Relaxed surfaces of BaKZn4As4 (P4/mmm)

Miller indices refer to the conventional cell with roughly a = 4.1 Å, c = 13.6 Å. A slab's termination, or an adsorbate's site, needn't be the most stable one. Unless it was free, the lattice is the bulk crystal's, which may come from another functional.

A (001) slab (8 As, 2 Ba, 2 K and 8 Zn atoms), relaxed in r2SCAN+rVV10:
20
Lattice="5.7313 0 0 0 5.7313 0 0 0 29.6015" pbc="T T F"
K 2.866 0 8.332
As 0 0 9.864
As 2.866 2.866 9.864
Zn 1.419 1.446 11.355
Zn 4.312 1.446 11.355
Zn 1.419 4.285 11.355
Zn 4.312 4.285 11.355
As 2.866 0 12.918
As 0 2.866 12.941
Ba 0 0 14.801
Ba 2.866 2.866 14.801
As 2.866 0 16.66
As 0 2.866 16.684
Zn 1.446 1.419 18.246
Zn 4.285 1.419 18.246
Zn 1.446 4.312 18.246
Zn 4.285 4.312 18.246
As 0 0 19.738
As 2.866 2.866 19.738
K 0 2.866 21.269

A (001) slab (4 As, 1 Ba, 1 K and 4 Zn atoms), relaxed in r2SCAN+rVV10 with the first 4 atoms held:
10
Lattice="4.0527 0 0 0 4.0527 0 0 0 27.6107" pbc="T T F"
Ba 0 0 12.81
As 2.026 2.026 14.666
Zn 2.026 0 16.238
Zn 0 2.026 16.238
As 0 0 7.904
Zn 2.026 0 9.398
Zn 0 2.026 9.398
As 2.026 2.026 10.999
As 0 0 17.756
K 2.026 2.026 19.14
